Relaxed structures: Pnnm FeAs2(010) on Immm CsS(011)

4 cells of FeAs2(010) on 2 of CsS(011), with [100] along [100]; the film is strained by +0.6% and −2.1% in the plane and +0.6% along its normal. The learned potential PET-MAD placed the film on the substrate, for up to three pairs of terminations. DFT then relaxed up to 6 Å on each side of the interface, with the rest of the substrate held and the rest of the film rigid, and the same atoms of each slab alone.

The interface (64 As, 16 Cs, 32 Fe and 16 S atoms), relaxed in r2SCAN+rVV10:
128
Lattice="5.1318 0 0 0 11.5195 0 0 0 60.48" pbc="T T F"
Cs 5.128 2.55 7.558
Cs 2.562 8.31 7.558
S 2.559 0.301 8.06
S 5.125 6.061 8.06
S 2.559 1.634 9.707
S 5.125 7.394 9.707
Cs 2.559 5.11 10.209
Cs 5.125 10.87 10.209
Cs 2.566 1.47 13.204
Cs 0 7.229 13.204
S 2.566 4.945 13.724
S 0 10.705 13.724
S 0 0.525 15.348
S 2.566 6.285 15.348
Cs 0 4.001 15.868
Cs 2.566 9.761 15.868
Cs 0 0.376 18.859
Cs 2.566 6.135 18.859
S 0 3.851 19.379
S 2.566 9.611 19.379
S 0 5.191 21.003
S 2.566 10.951 21.003
Cs 2.566 2.907 21.522
Cs 0 8.667 21.522
Cs 0.054 5.039 24.535
Cs 2.49 10.707 24.562
S 2.635 2.755 24.912
S 5.048 8.427 25.056
S 2.626 4.006 26.592
S 5.044 9.76 26.663
Cs 0.071 1.75 26.959
Cs 2.473 7.492 27.449
As 0.002 5.946 30.221
As 0 8.82 30.237
As 0.013 0.171 30.252
As 0.015 3.076 30.262
Fe 3.569 1.623 31.275
Fe 3.565 4.507 31.269
Fe 3.566 7.386 31.28
Fe 3.568 10.259 31.274
As 1.852 5.947 31.947
As 1.858 0.184 31.958
As 1.856 3.064 31.96
As 1.858 8.821 31.959
As 4.429 1.625 33.348
As 4.428 4.505 33.345
As 4.428 10.264 33.348
As 4.427 7.384 33.35
Fe 0.944 0.184 34.147
Fe 0.945 3.066 34.149
Fe 0.943 5.945 34.143
Fe 0.944 8.825 34.149
As 2.585 1.624 34.981
As 2.585 4.505 34.98
As 2.584 7.384 34.982
As 2.585 10.264 34.982
As 0.036 0.19 36.312
As 0.036 3.07 36.312
As 0.036 5.949 36.312
As 0.036 8.829 36.312
Fe 3.512 1.623 37.139
Fe 3.512 4.503 37.139
Fe 3.512 7.383 37.139
Fe 3.512 10.263 37.139
As 1.858 0.186 37.969
As 1.858 3.066 37.969
As 1.858 5.946 37.969
As 1.858 8.825 37.969
As 4.425 1.627 39.302
As 4.425 4.506 39.302
As 4.425 7.386 39.302
As 4.425 10.266 39.302
Fe 0.946 0.184 40.134
Fe 0.946 3.063 40.134
Fe 0.946 5.943 40.134
Fe 0.946 8.823 40.134
As 2.604 1.627 40.96
As 2.604 4.506 40.96
As 2.604 7.386 40.96
As 2.604 10.266 40.96
As 0.036 0.19 42.299
As 0.036 3.07 42.299
As 0.036 5.949 42.299
As 0.036 8.829 42.299
Fe 3.512 1.623 43.126
Fe 3.512 4.503 43.126
Fe 3.512 7.383 43.126
Fe 3.512 10.263 43.126
As 1.858 0.186 43.956
As 1.858 3.066 43.956
As 1.858 5.946 43.956
As 1.858 8.825 43.956
As 4.425 1.627 45.289
As 4.425 4.506 45.289
As 4.425 7.386 45.289
As 4.425 10.266 45.289
Fe 0.946 0.184 46.121
Fe 0.946 3.063 46.121
Fe 0.946 5.943 46.121
Fe 0.946 8.823 46.121
As 2.604 1.627 46.947
As 2.604 4.506 46.947
As 2.604 7.386 46.947
As 2.604 10.266 46.947
As 0.021 0.186 48.263
As 0.021 3.066 48.263
As 0.021 5.946 48.263
As 0.021 8.826 48.263
Fe 3.517 1.626 49.088
Fe 3.517 4.506 49.088
Fe 3.517 7.386 49.088
Fe 3.517 10.265 49.088
As 1.867 0.186 49.892
As 1.867 3.066 49.892
As 1.867 5.946 49.892
As 1.867 8.825 49.892
As 4.454 1.627 51.262
As 4.454 4.506 51.262
As 4.454 7.386 51.262
As 4.454 10.266 51.262
Fe 1.016 0.184 51.968
Fe 1.016 3.064 51.968
Fe 1.016 5.944 51.968
Fe 1.016 8.823 51.968
As 2.608 1.631 52.953
As 2.608 4.511 52.953
As 2.608 7.391 52.953
As 2.608 10.271 52.953

The strained slab of Pnnm FeAs2(010) alone (64 As and 32 Fe atoms), relaxed in r2SCAN+rVV10:
96
Lattice="5.1318 0 0 0 11.5195 0 0 0 35.84" pbc="T T F"
As 0.005 0.19 6.525
As 0.005 3.07 6.524
As 0.005 5.95 6.524
As 0.005 8.83 6.524
Fe 3.559 1.63 7.57
Fe 3.559 4.51 7.57
Fe 3.559 7.39 7.57
Fe 3.559 10.27 7.57
As 1.836 0.19 8.238
As 1.836 3.07 8.238
As 1.836 5.95 8.238
As 1.836 8.83 8.238
As 4.42 1.63 9.634
As 4.42 4.51 9.634
As 4.42 7.39 9.634
As 4.42 10.27 9.634
Fe 0.933 0.19 10.441
Fe 0.933 3.07 10.441
Fe 0.933 5.95 10.441
Fe 0.933 8.83 10.441
As 2.575 1.63 11.27
As 2.575 4.51 11.27
As 2.575 7.389 11.27
As 2.575 10.269 11.27
As 0.025 0.194 12.603
As 0.025 3.074 12.603
As 0.025 5.953 12.603
As 0.025 8.833 12.603
Fe 3.501 1.627 13.43
Fe 3.501 4.507 13.43
Fe 3.501 7.387 13.43
Fe 3.501 10.267 13.43
As 1.847 0.19 14.26
As 1.847 3.07 14.26
As 1.847 5.95 14.26
As 1.847 8.829 14.26
As 4.414 1.631 15.593
As 4.414 4.51 15.593
As 4.414 7.39 15.593
As 4.414 10.27 15.593
Fe 0.935 0.187 16.425
Fe 0.935 3.067 16.425
Fe 0.935 5.947 16.425
Fe 0.935 8.827 16.425
As 2.593 1.631 17.251
As 2.593 4.511 17.251
As 2.593 7.39 17.251
As 2.593 10.27 17.251
As 0.025 0.194 18.59
As 0.025 3.074 18.59
As 0.025 5.953 18.59
As 0.025 8.833 18.59
Fe 3.501 1.627 19.417
Fe 3.501 4.507 19.417
Fe 3.501 7.387 19.417
Fe 3.501 10.267 19.417
As 1.847 0.19 20.247
As 1.847 3.07 20.247
As 1.847 5.95 20.247
As 1.847 8.829 20.247
As 4.414 1.631 21.58
As 4.414 4.51 21.58
As 4.414 7.39 21.58
As 4.414 10.27 21.58
Fe 0.935 0.187 22.412
Fe 0.935 3.067 22.412
Fe 0.935 5.947 22.412
Fe 0.935 8.827 22.412
As 2.593 1.631 23.238
As 2.593 4.511 23.238
As 2.593 7.39 23.238
As 2.593 10.27 23.238
As 0.011 0.19 24.553
As 0.011 3.07 24.553
As 0.011 5.95 24.553
As 0.011 8.83 24.553
Fe 3.507 1.63 25.379
Fe 3.507 4.51 25.379
Fe 3.507 7.39 25.379
Fe 3.507 10.27 25.379
As 1.856 0.19 26.183
As 1.856 3.07 26.183
As 1.856 5.95 26.183
As 1.856 8.829 26.183
As 4.443 1.631 27.553
As 4.443 4.51 27.553
As 4.443 7.39 27.553
As 4.443 10.27 27.553
Fe 1.006 0.188 28.259
Fe 1.006 3.068 28.259
Fe 1.006 5.948 28.259
Fe 1.006 8.828 28.259
As 2.597 1.635 29.244
As 2.597 4.515 29.244
As 2.597 7.395 29.244
As 2.597 10.274 29.244
